Relaxed crystal structures

Hf2Co (Fd-3m), relaxed in r2SCAN:
{"group": "Fd-3m", "origin": 2, "cell": {"a": 11.963}, "sites": [["Hf", "16c", 0, 0, 0], ["Hf", "48f", 0.4372, 0.125, 0.125], ["Co", "32e", 0.2223, 0.2223, 0.2223]]}

Ta2Co (I4/mcm), relaxed in r2SCAN:
{"group": "I4/mcm", "cell": {"a": 6.079, "c": 4.966}, "sites": [["Ta", "8h", 0.1614, 0.6614, 0], ["Co", "4a", 0, 0, 0.25]]}

Ti2Co (Fd-3m), relaxed in r2SCAN:
{"group": "Fd-3m", "origin": 2, "cell": {"a": 11.191}, "sites": [["Ti", "16c", 0, 0, 0], ["Ti", "48f", 0.438, 0.125, 0.125], ["Co", "32e", 0.215, 0.215, 0.215]]}

Ti2Ni (Fd-3m), relaxed in r2SCAN:
{"group": "Fd-3m", "origin": 2, "cell": {"a": 11.24}, "sites": [["Ti", "16c", 0, 0, 0], ["Ti", "48f", 0.4385, 0.125, 0.125], ["Ni", "32e", 0.2165, 0.2165, 0.2165]]}

CoGe2 (Cmce), relaxed in r2SCAN:
{"group": "Cmce", "cell": {"a": 10.793, "b": 5.6, "c": 5.607}, "sites": [["Co", "8d", 0.117, 0, 0], ["Ge", "8e", 0.25, 0.2481, 0.25], ["Ge", "8f", 0, 0.1585, 0.3415]]}

CoPd2 (Immm), relaxed in r2SCAN:
{"group": "Immm", "cell": {"a": 2.7, "b": 3.754, "c": 8.209}, "sites": [["Co", "2a", 0, 0, 0], ["Pd", "4i", 0, 0, 0.3388]]}
